Relaxed structures from a DFT study of these cases:
- dicarbonyl(cyclopentadienyl)cobalt adsorbed on a full inhibitor layer of aniline (bound by aniline → C6H6N* + ½ H2; 1.9 per nm²) on bare Ru(0001)
- the reaction CoCp(CO)2 → Co(C5H5)(CO)* + CO* (CoCp(CO)2 = dicarbonyl(cyclopentadienyl)cobalt) at a full inhibitor layer of aniline (bound by aniline → C6H6N* + ½ H2; 1.9 per nm²) on bare Ru(0001)
- dicarbonyl(cyclopentadienyl)cobalt adsorbed on a full inhibitor layer of aniline (bound by aniline → C6H6N* + ½ H2; 1.9 per nm²), less one molecule per cell, on bare Ru(0001)
- the reaction CoCp(CO)2 → Co(C5H5)(CO)* + CO* (CoCp(CO)2 = dicarbonyl(cyclopentadienyl)cobalt) at a full inhibitor layer of aniline (bound by aniline → C6H6N* + ½ H2; 1.9 per nm²), less one molecule per cell, on bare Ru(0001)

They can include metastable forms and reference structures, such as a clean host or a free molecule. Learned potentials proposed many of the starting structures, and made any amorphous part.

A slab (C25CoH23N3O2Ru100), relaxed in r2SCAN+rVV10 with the first 50 atoms held:
154
Lattice="13.485 0 0 -6.7425 11.6784 0 0 0 25" pbc="T T F"
Ru 0 1.557 6
Ru 2.697 1.557 6
Ru 5.394 1.557 6
Ru 8.091 1.557 6
Ru 10.788 1.557 6
Ru -1.349 3.893 6
Ru 1.348 3.893 6
Ru 4.045 3.893 6
Ru 6.742 3.893 6
Ru 9.439 3.893 6
Ru -2.697 6.229 6
Ru 0 6.229 6
Ru 2.697 6.229 6
Ru 5.394 6.229 6
Ru 8.091 6.229 6
Ru -4.046 8.564 6
Ru -1.349 8.564 6
Ru 1.348 8.564 6
Ru 4.045 8.564 6
Ru 6.742 8.564 6
Ru -5.394 10.9 6
Ru -2.697 10.9 6
Ru 0 10.9 6
Ru 2.697 10.9 6
Ru 5.394 10.9 6
Ru 1.348 0.779 8.126
Ru 4.045 0.779 8.126
Ru 6.742 0.779 8.126
Ru 9.439 0.779 8.126
Ru 12.136 0.779 8.126
Ru 0 3.114 8.126
Ru 2.697 3.114 8.126
Ru 5.394 3.114 8.126
Ru 8.091 3.114 8.126
Ru 10.788 3.114 8.126
Ru -1.349 5.45 8.126
Ru 1.348 5.45 8.126
Ru 4.045 5.45 8.126
Ru 6.742 5.45 8.126
Ru 9.439 5.45 8.126
Ru -2.697 7.786 8.126
Ru 0 7.786 8.126
Ru 2.697 7.786 8.126
Ru 5.394 7.786 8.126
Ru 8.091 7.786 8.126
Ru -4.046 10.121 8.126
Ru -1.349 10.121 8.126
Ru 1.348 10.121 8.126
Ru 4.045 10.121 8.126
Ru 6.742 10.121 8.126
Ru 2.688 1.562 10.237
Ru 5.393 1.551 10.249
Ru 8.086 1.553 10.239
Ru 10.803 1.555 10.242
Ru -1.348 3.899 10.217
Ru 1.346 3.901 10.24
Ru 4.056 3.896 10.243
Ru 6.741 3.885 10.238
Ru 9.443 3.902 10.237
Ru 5.396 6.231 10.223
Ru -1.355 8.563 10.24
Ru 4.033 8.571 10.244
Ru 6.744 8.562 10.245
Ru -2.699 10.901 10.219
Ru -0.006 1.546 10.251
Ru -2.703 6.234 10.253
Ru 0.004 6.217 10.266
Ru 2.696 6.241 10.287
Ru 8.085 6.234 10.265
Ru -4.046 8.563 10.26
Ru 1.375 8.58 10.277
Ru -5.388 10.901 10.252
Ru 0.013 10.899 10.289
Ru 2.704 10.882 10.254
Ru 5.394 10.892 10.269
Ru 8.111 3.101 12.247
Ru 12.184 0.743 12.296
Ru 1.346 0.766 12.292
Ru 4.026 0.834 12.305
Ru 6.738 0.818 12.332
Ru 9.448 0.837 12.271
Ru 0.034 3.076 12.291
Ru 2.706 3.125 12.257
Ru 5.404 3.13 12.284
Ru 10.789 3.116 12.31
Ru 1.368 5.411 12.344
Ru 4.067 5.446 12.338
Ru 6.794 5.375 12.345
Ru -1.362 5.473 12.332
Ru 9.46 5.459 12.281
Ru -2.697 7.783 12.282
Ru -0.034 7.775 12.288
Ru 5.402 7.787 12.297
Ru 8.103 7.782 12.348
Ru -4.055 10.124 12.321
Ru -1.354 10.119 12.311
Ru 6.716 10.14 12.287
Ru 2.699 7.784 12.411
Ru 4.113 10.138 12.443
Ru 1.355 10.146 12.466
C 1.352 8.505 13.829
C 2.904 11.047 13.843
O 9.65 0.546 14.339
C 2.852 0.079 14.385
C 5.346 0.118 14.421
C 4.083 0.825 14.438
C -1.311 2.487 14.386
C -0.031 3.147 14.422
C 5.823 4.525 14.403
C 0.028 4.595 14.425
C -2.462 4.651 14.443
C 6.868 6.796 14.429
C 5.546 7.388 14.397
O 0.341 7.907 14.355
C -2.664 9.639 14.449
N 6.506 0.841 14.458
C 10.949 3.221 14.468
C 4.505 5.108 14.486
N 1.251 5.197 14.465
C -1.213 5.349 14.48
C 6.99 5.358 14.49
C 4.389 6.518 14.462
N 7.948 7.633 14.475
C -3.915 10.325 14.478
C -1.414 10.343 14.453
H 12.138 1.427 14.646
H 7.285 0.246 14.737
H 1.932 0.605 14.652
H 5.95 3.47 14.668
H 10.131 5.207 14.731
H 1.117 6.171 14.74
H -2.648 8.584 14.729
H 4.081 1.829 14.849
H 3.456 6.949 14.792
H 8.775 7.107 14.76
H 5.474 8.386 14.811
Co 2.525 9.542 14.834
H -4.796 9.811 14.845
H -0.538 9.837 14.831
H 0.822 2.632 14.851
H 10.066 2.729 14.854
H 3.671 4.523 14.859
H 7.919 4.928 14.853
H -1.175 6.356 14.878
H 4.357 11.005 16.439
H 4.557 8.325 16.543
C 3.644 8.894 16.544
C 3.539 10.308 16.525
H 2.075 7.307 16.595
C 2.334 8.356 16.593
H 0.341 9.353 16.649
C 1.415 9.441 16.623
C 2.157 10.645 16.584
H 1.753 11.644 16.559

A slab (C25CoH23N3O2Ru100), relaxed in r2SCAN+rVV10 with the first 50 atoms held:
154
Lattice="13.485 0 0 -6.7425 11.6784 0 0 0 25" pbc="T T F"
Ru 0 1.557 6
Ru 2.697 1.557 6
Ru 5.394 1.557 6
Ru 8.091 1.557 6
Ru 10.788 1.557 6
Ru -1.349 3.893 6
Ru 1.348 3.893 6
Ru 4.045 3.893 6
Ru 6.742 3.893 6
Ru 9.439 3.893 6
Ru -2.697 6.229 6
Ru 0 6.229 6
Ru 2.697 6.229 6
Ru 5.394 6.229 6
Ru 8.091 6.229 6
Ru -4.046 8.564 6
Ru -1.349 8.564 6
Ru 1.348 8.564 6
Ru 4.045 8.564 6
Ru 6.742 8.564 6
Ru -5.394 10.9 6
Ru -2.697 10.9 6
Ru 0 10.9 6
Ru 2.697 10.9 6
Ru 5.394 10.9 6
Ru 1.348 0.779 8.126
Ru 4.045 0.779 8.126
Ru 6.742 0.779 8.126
Ru 9.439 0.779 8.126
Ru 12.136 0.779 8.126
Ru 0 3.114 8.126
Ru 2.697 3.114 8.126
Ru 5.394 3.114 8.126
Ru 8.091 3.114 8.126
Ru 10.788 3.114 8.126
Ru -1.349 5.45 8.126
Ru 1.348 5.45 8.126
Ru 4.045 5.45 8.126
Ru 6.742 5.45 8.126
Ru 9.439 5.45 8.126
Ru -2.697 7.786 8.126
Ru 0 7.786 8.126
Ru 2.697 7.786 8.126
Ru 5.394 7.786 8.126
Ru 8.091 7.786 8.126
Ru -4.046 10.121 8.126
Ru -1.349 10.121 8.126
Ru 1.348 10.121 8.126
Ru 4.045 10.121 8.126
Ru 6.742 10.121 8.126
Ru 0 1.543 10.25
Ru 2.695 1.556 10.237
Ru -1.345 3.898 10.224
Ru 1.346 3.894 10.238
Ru 4.046 3.894 10.221
Ru 6.751 3.867 10.221
Ru 8.102 6.234 10.227
Ru 5.37 6.253 10.215
Ru -4.042 8.568 10.25
Ru -1.346 8.564 10.24
Ru 6.748 8.581 10.249
Ru -5.386 10.904 10.246
Ru -2.695 10.899 10.222
Ru 2.703 10.891 10.248
Ru 5.398 1.555 10.261
Ru 8.082 1.555 10.263
Ru 10.801 1.563 10.253
Ru 9.454 3.906 10.265
Ru -2.695 6.22 10.261
Ru 0.003 6.216 10.267
Ru 2.697 6.235 10.274
Ru 1.375 8.582 10.259
Ru 4.033 8.577 10.261
Ru 0.018 10.9 10.299
Ru 5.403 10.896 10.259
Ru 6.745 5.453 12.244
Ru 12.191 0.746 12.297
Ru 1.361 0.76 12.286
Ru 4.035 0.807 12.313
Ru 9.446 0.845 12.286
Ru 0.046 3.062 12.299
Ru 2.717 3.114 12.254
Ru 5.401 3.14 12.34
Ru 8.101 3.123 12.296
Ru 10.799 3.12 12.321
Ru 1.383 5.407 12.332
Ru -1.346 5.463 12.333
Ru 4.062 5.466 12.326
Ru 9.404 5.529 12.337
Ru -2.679 7.796 12.275
Ru -0.023 7.767 12.29
Ru 5.41 7.84 12.314
Ru 8.113 7.76 12.317
Ru -4.067 10.107 12.342
Ru -1.344 10.099 12.307
Ru 6.729 10.127 12.292
Ru 6.734 0.793 12.364
Ru 2.735 7.765 12.393
Ru 4.131 10.117 12.415
Ru 1.363 10.135 12.477
C 1.382 8.458 13.791
C 2.864 11.011 13.792
N 8.389 6.493 14.055
C 5.893 6.425 14.214
C 7.135 4.32 14.26
C 7.174 5.762 14.271
O 9.604 0.472 14.364
C 4.089 0.674 14.445
C -1.169 2.413 14.366
C 0.085 3.112 14.431
C 0.105 4.558 14.428
C 4.637 5.715 14.422
H 5.923 7.517 14.383
O 0.397 7.879 14.374
C -2.716 9.486 14.43
C -3.9 11.628 14.414
C -1.404 11.612 14.44
N 6.523 0.612 14.494
C 11.069 3.115 14.483
C 5.896 3.58 14.451
H 8.075 3.786 14.475
C 4.663 4.293 14.507
C -2.382 4.538 14.526
N 1.313 5.188 14.458
C -1.16 5.276 14.496
C -3.952 10.199 14.498
C -1.452 10.169 14.458
H 12.313 1.346 14.613
H 1.938 0.494 14.692
H 1.157 6.161 14.726
H -2.713 8.424 14.692
Co 2.746 9.374 14.685
H 0.966 2.615 14.824
H 10.206 5.054 14.839
H -0.594 9.634 14.839
H 0.533 11.655 14.754
H 4.096 1.661 14.889
H 5.991 2.584 14.871
H 10.212 2.58 14.872
H 3.766 3.805 14.875
H 3.802 6.244 14.858
H -1.139 6.283 14.895
H 8.858 6.81 14.902
H -4.845 9.713 14.873
H 4.971 8.061 15.96
C 4.07 8.621 16.139
H 4.777 10.737 16.095
H 2.504 7.031 16.309
C 2.773 8.076 16.343
C 3.975 10.032 16.251
C 2.616 10.357 16.536
C 1.877 9.155 16.59
H 2.216 11.355 16.627
H 0.813 9.066 16.742

A slab (C18H18N3Ru100), relaxed in r2SCAN+rVV10 with the first 50 atoms held:
139
Lattice="13.485 0 0 -6.7425 11.6784 0 0 0 22.5" pbc="T T F"
Ru 0 1.557 6
Ru 2.697 1.557 6
Ru 5.394 1.557 6
Ru 8.091 1.557 6
Ru 10.788 1.557 6
Ru -1.349 3.893 6
Ru 1.348 3.893 6
Ru 4.045 3.893 6
Ru 6.742 3.893 6
Ru 9.439 3.893 6
Ru -2.697 6.229 6
Ru 0 6.229 6
Ru 2.697 6.229 6
Ru 5.394 6.229 6
Ru 8.091 6.229 6
Ru -4.046 8.564 6
Ru -1.349 8.564 6
Ru 1.348 8.564 6
Ru 4.045 8.564 6
Ru 6.742 8.564 6
Ru -5.394 10.9 6
Ru -2.697 10.9 6
Ru 0 10.9 6
Ru 2.697 10.9 6
Ru 5.394 10.9 6
Ru 1.348 0.779 8.126
Ru 4.045 0.779 8.126
Ru 6.742 0.779 8.126
Ru 9.439 0.779 8.126
Ru 12.136 0.779 8.126
Ru 0 3.114 8.126
Ru 2.697 3.114 8.126
Ru 5.394 3.114 8.126
Ru 8.091 3.114 8.126
Ru 10.788 3.114 8.126
Ru -1.349 5.45 8.126
Ru 1.348 5.45 8.126
Ru 4.045 5.45 8.126
Ru 6.742 5.45 8.126
Ru 9.439 5.45 8.126
Ru -2.697 7.786 8.126
Ru 0 7.786 8.126
Ru 2.697 7.786 8.126
Ru 5.394 7.786 8.126
Ru 8.091 7.786 8.126
Ru -4.046 10.121 8.126
Ru -1.349 10.121 8.126
Ru 1.348 10.121 8.126
Ru 4.045 10.121 8.126
Ru 6.742 10.121 8.126
Ru 2.692 1.559 10.238
Ru -1.348 3.894 10.233
Ru 1.344 3.9 10.248
Ru 4.039 3.893 10.227
Ru 6.75 3.866 10.222
Ru 8.101 6.238 10.23
Ru 5.37 6.253 10.219
Ru -1.34 8.557 10.238
Ru -5.39 10.909 10.248
Ru -2.694 10.899 10.226
Ru -0.003 1.55 10.254
Ru 5.4 1.554 10.265
Ru 8.093 1.552 10.266
Ru 10.796 1.562 10.263
Ru 9.454 3.906 10.279
Ru -2.698 6.219 10.271
Ru 0.004 6.219 10.268
Ru 2.698 6.233 10.26
Ru -4.042 8.573 10.252
Ru 1.354 8.572 10.251
Ru 4.046 8.566 10.251
Ru 6.747 8.582 10.252
Ru 0 10.908 10.267
Ru 2.703 10.911 10.26
Ru 5.397 10.901 10.261
Ru 6.739 5.456 12.239
Ru 12.148 0.726 12.315
Ru 1.354 0.769 12.288
Ru 4.037 0.807 12.319
Ru 9.447 0.767 12.296
Ru 0.045 3.072 12.319
Ru 2.714 3.112 12.265
Ru 5.4 3.142 12.328
Ru 8.11 3.096 12.304
Ru -1.346 5.49 12.344
Ru 4.049 5.474 12.348
Ru -2.657 7.799 12.285
Ru 0.049 7.8 12.277
Ru 2.675 7.827 12.291
Ru 8.111 7.765 12.318
Ru 5.412 7.853 12.328
Ru -4.066 10.117 12.335
Ru -1.309 10.072 12.331
Ru 1.404 10.113 12.295
Ru 4.054 10.116 12.308
Ru 6.721 10.137 12.296
Ru 6.773 0.778 12.378
Ru 10.791 3.107 12.35
Ru 1.378 5.462 12.352
Ru 9.391 5.535 12.351
N 8.354 6.51 14.061
C 7.043 4.379 14.261
C 7.114 5.819 14.273
C 5.851 6.531 14.263
C 4.16 0.623 14.447
C -1.094 2.48 14.407
C 0.132 3.223 14.449
C 5.791 3.658 14.435
C 0.099 4.673 14.447
C -2.592 9.435 14.408
C -3.816 11.56 14.436
C -1.315 11.58 14.448
N 6.59 0.614 14.513
C 11.116 3.135 14.508
H 7.974 3.825 14.465
C 4.572 4.412 14.51
C -2.391 4.561 14.528
C -1.189 5.341 14.507
N 1.284 5.342 14.494
C 4.587 5.834 14.462
H 5.894 7.605 14.51
C -3.845 10.132 14.485
C -1.336 10.133 14.48
H 2.018 0.409 14.728
H 12.432 1.419 14.666
H -2.589 8.371 14.666
H 1.033 2.762 14.842
H 10.18 5.047 14.842
H 1.123 6.315 14.756
H 0.616 11.674 14.77
H 4.156 1.605 14.906
H 10.281 2.585 14.927
H 5.868 2.678 14.896
H 3.668 3.939 14.878
H -1.206 6.341 14.931
H 3.758 6.377 14.898
H 8.807 6.849 14.909
H -4.719 9.626 14.879
H -0.464 9.621 14.874

A slab (C18H18N3Ru100), relaxed in r2SCAN+rVV10 with the first 50 atoms held:
139
Lattice="13.485 0 0 -6.7425 11.6784 0 0 0 22.5" pbc="T T F"
Ru 0 1.557 6
Ru 2.697 1.557 6
Ru 5.394 1.557 6
Ru 8.091 1.557 6
Ru 10.788 1.557 6
Ru -1.349 3.893 6
Ru 1.348 3.893 6
Ru 4.045 3.893 6
Ru 6.742 3.893 6
Ru 9.439 3.893 6
Ru -2.697 6.229 6
Ru 0 6.229 6
Ru 2.697 6.229 6
Ru 5.394 6.229 6
Ru 8.091 6.229 6
Ru -4.046 8.564 6
Ru -1.349 8.564 6
Ru 1.348 8.564 6
Ru 4.045 8.564 6
Ru 6.742 8.564 6
Ru -5.394 10.9 6
Ru -2.697 10.9 6
Ru 0 10.9 6
Ru 2.697 10.9 6
Ru 5.394 10.9 6
Ru 1.348 0.779 8.126
Ru 4.045 0.779 8.126
Ru 6.742 0.779 8.126
Ru 9.439 0.779 8.126
Ru 12.136 0.779 8.126
Ru 0 3.114 8.126
Ru 2.697 3.114 8.126
Ru 5.394 3.114 8.126
Ru 8.091 3.114 8.126
Ru 10.788 3.114 8.126
Ru -1.349 5.45 8.126
Ru 1.348 5.45 8.126
Ru 4.045 5.45 8.126
Ru 6.742 5.45 8.126
Ru 9.439 5.45 8.126
Ru -2.697 7.786 8.126
Ru 0 7.786 8.126
Ru 2.697 7.786 8.126
Ru 5.394 7.786 8.126
Ru 8.091 7.786 8.126
Ru -4.046 10.121 8.126
Ru -1.349 10.121 8.126
Ru 1.348 10.121 8.126
Ru 4.045 10.121 8.126
Ru 6.742 10.121 8.126
Ru -0.001 1.548 10.24
Ru 2.666 1.576 10.202
Ru 5.425 1.563 10.22
Ru 8.11 1.555 10.243
Ru -1.352 3.89 10.228
Ru 9.445 3.901 10.242
Ru 5.396 6.227 10.234
Ru -1.343 8.562 10.226
Ru 4.037 8.567 10.247
Ru -5.388 10.898 10.246
Ru -2.684 10.872 10.218
Ru 10.798 1.559 10.26
Ru 1.345 3.904 10.26
Ru 4.068 3.893 10.273
Ru 6.733 3.888 10.261
Ru -2.699 6.227 10.254
Ru 0.009 6.22 10.269
Ru 2.703 6.227 10.272
Ru 8.081 6.228 10.278
Ru -4.046 8.556 10.262
Ru 1.349 8.562 10.266
Ru 6.747 8.56 10.251
Ru 0.005 10.89 10.265
Ru 2.703 10.907 10.258
Ru 5.397 10.901 10.258
Ru 4.031 0.8 12.204
Ru 1.385 0.737 12.341
Ru 12.146 0.732 12.308
Ru 6.783 0.792 12.33
Ru 9.432 0.757 12.297
Ru 0.033 3.08 12.322
Ru 2.696 3.105 12.28
Ru 8.132 3.099 12.268
Ru 4.055 5.436 12.337
Ru 6.773 5.41 12.34
Ru -1.354 5.484 12.321
Ru 9.45 5.452 12.291
Ru -2.68 7.788 12.276
Ru -0.003 7.846 12.288
Ru 2.675 7.835 12.308
Ru 5.383 7.834 12.322
Ru -4.022 10.101 12.336
Ru 1.386 10.114 12.311
Ru 4.027 10.164 12.295
Ru 6.722 10.158 12.281
Ru 5.454 3.007 12.373
Ru 10.77 3.105 12.358
Ru 1.36 5.478 12.364
Ru 8.115 7.781 12.353
Ru -1.326 10.152 12.381
N 5.812 1.57 14.044
C 4.687 0.703 14.254
C 3.373 1.264 14.311
C 2.164 0.448 14.408
C -1.126 2.497 14.42
C 0.071 3.288 14.448
C -0.027 4.737 14.442
C 6.803 7.021 14.449
C 4.312 7.102 14.401
C -1.85 10.923 14.387
H 3.3 2.337 14.529
C 11.058 3.102 14.507
C -2.511 4.527 14.467
C 5.451 4.932 14.522
C -1.335 5.357 14.478
N 1.133 5.449 14.495
C 6.729 5.574 14.507
C 4.234 5.669 14.496
N 7.984 7.699 14.489
C 5.571 7.788 14.453
C -3.065 10.122 14.489
C -4.368 10.684 14.479
H 12.438 1.442 14.69
H 0.929 6.42 14.735
H 3.418 7.674 14.664
H 5.409 3.893 14.828
H 10.03 4.987 14.757
H 8.736 7.062 14.754
H 5.622 8.797 14.847
H -5.174 10.054 14.839
H 6.407 1.72 14.858
H 10.237 2.524 14.913
H 0.981 2.88 14.871
H 7.583 5.044 14.918
H 3.316 5.227 14.867
H -1.407 6.363 14.882
H -2.966 9.106 14.86
H 1.351 0.838 15.021
H -0.99 10.607 14.977

A slab (C25CoH23N3O2Ru100), relaxed in r2SCAN+rVV10 with the first 50 atoms held:
154
Lattice="13.485 0 0 -6.7425 11.6784 0 0 0 25" pbc="T T F"
Ru 0 1.557 6
Ru 2.697 1.557 6
Ru 5.394 1.557 6
Ru 8.091 1.557 6
Ru 10.788 1.557 6
Ru -1.349 3.893 6
Ru 1.348 3.893 6
Ru 4.045 3.893 6
Ru 6.742 3.893 6
Ru 9.439 3.893 6
Ru -2.697 6.229 6
Ru 0 6.229 6
Ru 2.697 6.229 6
Ru 5.394 6.229 6
Ru 8.091 6.229 6
Ru -4.046 8.564 6
Ru -1.349 8.564 6
Ru 1.348 8.564 6
Ru 4.045 8.564 6
Ru 6.742 8.564 6
Ru -5.394 10.9 6
Ru -2.697 10.9 6
Ru 0 10.9 6
Ru 2.697 10.9 6
Ru 5.394 10.9 6
Ru 1.348 0.779 8.126
Ru 4.045 0.779 8.126
Ru 6.742 0.779 8.126
Ru 9.439 0.779 8.126
Ru 12.136 0.779 8.126
Ru 0 3.114 8.126
Ru 2.697 3.114 8.126
Ru 5.394 3.114 8.126
Ru 8.091 3.114 8.126
Ru 10.788 3.114 8.126
Ru -1.349 5.45 8.126
Ru 1.348 5.45 8.126
Ru 4.045 5.45 8.126
Ru 6.742 5.45 8.126
Ru 9.439 5.45 8.126
Ru -2.697 7.786 8.126
Ru 0 7.786 8.126
Ru 2.697 7.786 8.126
Ru 5.394 7.786 8.126
Ru 8.091 7.786 8.126
Ru -4.046 10.121 8.126
Ru -1.349 10.121 8.126
Ru 1.348 10.121 8.126
Ru 4.045 10.121 8.126
Ru 6.742 10.121 8.126
Ru 0 1.551 10.231
Ru 2.677 1.582 10.195
Ru 5.425 1.561 10.216
Ru 10.8 1.56 10.235
Ru -1.339 3.895 10.221
Ru 9.448 3.905 10.243
Ru 5.397 6.224 10.23
Ru -1.343 8.568 10.231
Ru 1.35 8.554 10.24
Ru -5.398 10.898 10.222
Ru -2.673 10.863 10.216
Ru 2.697 10.907 10.236
Ru 8.086 1.544 10.252
Ru 1.344 3.907 10.256
Ru 4.066 3.897 10.27
Ru 6.726 3.88 10.277
Ru -2.699 6.228 10.255
Ru 0.006 6.219 10.263
Ru 2.701 6.228 10.267
Ru 8.085 6.226 10.27
Ru -4.049 8.558 10.253
Ru 4.043 8.578 10.266
Ru 6.737 8.559 10.251
Ru 0.009 10.904 10.283
Ru 5.391 10.902 10.277
Ru 4.028 0.773 12.181
Ru 1.395 0.774 12.294
Ru 9.471 0.781 12.332
Ru 12.155 0.785 12.345
Ru 0.029 3.085 12.341
Ru 2.694 3.107 12.277
Ru 8.123 3.138 12.302
Ru 10.812 3.12 12.311
Ru 4.058 5.433 12.329
Ru 6.77 5.417 12.333
Ru -1.352 5.497 12.325
Ru 9.461 5.465 12.283
Ru -2.688 7.79 12.272
Ru 2.678 7.826 12.294
Ru 5.383 7.789 12.32
Ru 8.11 7.778 12.346
Ru 0 7.854 12.274
Ru -4.039 10.088 12.334
Ru 1.361 10.12 12.332
Ru 6.781 10.116 12.334
Ru 5.396 3.017 12.368
Ru 1.362 5.488 12.354
Ru -1.338 10.131 12.38
Ru 3.998 10.153 12.399
Ru 6.789 0.751 12.543
C 5.457 10.932 13.694
C 8.264 1.508 13.857
N 5.58 1.604 14.049
C 4.452 0.746 14.254
C 3.141 1.316 14.285
C -2.115 10.966 14.338
C 1.939 0.509 14.4
O 8.161 2.645 14.418
C -2.458 4.617 14.435
C 0.018 4.843 14.446
C 4.32 6.946 14.412
C 6.809 6.967 14.446
H 3.085 2.393 14.497
C -1.058 2.594 14.462
C 11.119 3.191 14.473
C 0.123 3.394 14.467
C 5.547 4.83 14.512
C -1.293 5.455 14.481
C 4.296 5.517 14.491
C 6.794 5.523 14.501
N 1.177 5.551 14.495
C 5.549 7.684 14.456
N 7.967 7.688 14.48
C -3.322 10.164 14.471
C -4.615 10.744 14.457
Co 1.712 11.466 14.455
H 10.066 5.06 14.702
H 0.972 6.531 14.699
H 8.736 7.075 14.75
H 3.397 7.466 14.674
H 12.506 1.562 14.787
H 5.554 3.797 14.827
H -5.434 10.134 14.821
H -1.214 10.605 14.824
H 6.129 1.826 14.881
H 10.29 2.631 14.881
H 1.036 3.004 14.899
H 3.398 5.043 14.872
H 7.672 5.008 14.877
H -1.377 6.466 14.869
H 5.57 8.686 14.868
H -3.224 9.159 14.867
O 5.635 10.864 14.894
H 1.108 0.904 14.977
H 3.489 9.428 15.306
H 0.814 8.974 15.475
C 2.736 10.119 15.644
C 1.332 9.883 15.742
H 10.703 0.244 16.091
C 2.992 11.451 16.081
C 0.734 11.069 16.259
C 8.5 0.35 16.467
H -0.314 11.22 16.467
H 8.355 1.366 16.803

A slab (C19CoH17N2O2Ru100), relaxed in r2SCAN+rVV10 with the first 50 atoms held:
141
Lattice="13.485 0 0 -6.7425 11.6784 0 0 0 25" pbc="T T F"
Ru 0 1.557 6
Ru 2.697 1.557 6
Ru 5.394 1.557 6
Ru 8.091 1.557 6
Ru 10.788 1.557 6
Ru -1.349 3.893 6
Ru 1.348 3.893 6
Ru 4.045 3.893 6
Ru 6.742 3.893 6
Ru 9.439 3.893 6
Ru -2.697 6.229 6
Ru 0 6.229 6
Ru 2.697 6.229 6
Ru 5.394 6.229 6
Ru 8.091 6.229 6
Ru -4.046 8.564 6
Ru -1.349 8.564 6
Ru 1.348 8.564 6
Ru 4.045 8.564 6
Ru 6.742 8.564 6
Ru -5.394 10.9 6
Ru -2.697 10.9 6
Ru 0 10.9 6
Ru 2.697 10.9 6
Ru 5.394 10.9 6
Ru 1.348 0.779 8.126
Ru 4.045 0.779 8.126
Ru 6.742 0.779 8.126
Ru 9.439 0.779 8.126
Ru 12.136 0.779 8.126
Ru 0 3.114 8.126
Ru 2.697 3.114 8.126
Ru 5.394 3.114 8.126
Ru 8.091 3.114 8.126
Ru 10.788 3.114 8.126
Ru -1.349 5.45 8.126
Ru 1.348 5.45 8.126
Ru 4.045 5.45 8.126
Ru 6.742 5.45 8.126
Ru 9.439 5.45 8.126
Ru -2.697 7.786 8.126
Ru 0 7.786 8.126
Ru 2.697 7.786 8.126
Ru 5.394 7.786 8.126
Ru 8.091 7.786 8.126
Ru -4.046 10.121 8.126
Ru -1.349 10.121 8.126
Ru 1.348 10.121 8.126
Ru 4.045 10.121 8.126
Ru 6.742 10.121 8.126
Ru 10.785 1.542 10.243
Ru 0.005 1.57 10.242
Ru 2.688 1.565 10.246
Ru -1.347 3.887 10.247
Ru 1.348 3.907 10.239
Ru 4.05 3.897 10.245
Ru 6.747 3.887 10.241
Ru 5.391 6.228 10.225
Ru -1.35 8.552 10.242
Ru -5.389 10.901 10.247
Ru -2.693 10.896 10.22
Ru 2.718 10.905 10.25
Ru 5.387 10.905 10.24
Ru 5.389 1.555 10.251
Ru 8.085 1.557 10.255
Ru 9.447 3.893 10.256
Ru -2.696 6.227 10.265
Ru 0.004 6.225 10.256
Ru 2.701 6.24 10.257
Ru 8.089 6.23 10.259
Ru -4.042 8.556 10.258
Ru 1.348 8.561 10.257
Ru 4.043 8.587 10.277
Ru 6.744 8.557 10.259
Ru -0.002 10.904 10.272
Ru 1.349 0.836 12.285
Ru 4.02 0.825 12.302
Ru 6.731 0.821 12.336
Ru 0.019 3.121 12.294
Ru 2.65 3.143 12.271
Ru 5.396 3.117 12.286
Ru 8.147 3.106 12.279
Ru 10.794 3.111 12.311
Ru -1.336 5.45 12.305
Ru 1.323 5.445 12.3
Ru 4.028 5.437 12.344
Ru 6.775 5.395 12.328
Ru 9.481 5.427 12.291
Ru -2.661 7.733 12.305
Ru 0.018 7.731 12.289
Ru 2.66 7.775 12.303
Ru 5.395 7.79 12.318
Ru -4.042 10.124 12.308
Ru -1.338 10.086 12.324
Ru 1.331 10.079 12.311
Ru 6.789 10.114 12.306
Ru 9.434 0.83 12.366
Ru 12.172 0.855 12.358
Ru 8.116 7.764 12.353
Ru 4.071 10.119 12.493
C 2.667 10.917 13.791
C 5.558 11.058 13.804
C 2.868 0.008 14.387
C 5.361 0.072 14.425
C 4.089 0.764 14.437
C 5.525 4.738 14.422
C 6.807 6.876 14.441
C 5.55 7.606 14.448
C -2.616 9.583 14.438
O 1.736 10.334 14.426
O 6.531 10.543 14.417
Co 10.812 0.291 14.524
N 6.507 0.812 14.456
C 4.278 5.448 14.501
C 6.781 5.43 14.482
C 4.313 6.876 14.455
N 7.975 7.581 14.476
C -3.879 10.256 14.46
C -1.372 10.293 14.471
H 1.939 0.525 14.643
H 7.279 0.206 14.737
H 5.534 3.675 14.678
H 8.74 6.952 14.723
H 3.41 7.418 14.741
H -2.601 8.525 14.707
H 4.076 1.768 14.848
H -4.753 9.727 14.819
H 3.405 4.948 14.905
H 7.656 4.909 14.86
H 5.581 8.607 14.863
H -0.489 9.804 14.866
H 10.981 3.103 15.027
C 10.89 2.136 15.504
H 8.679 1.814 15.6
H -0.469 1.514 15.761
C 9.676 1.464 15.823
C 11.968 1.305 15.919
C 10.013 0.225 16.45
C 11.423 0.127 16.51
H 2.567 11.149 16.767
H 5.25 10.969 16.886
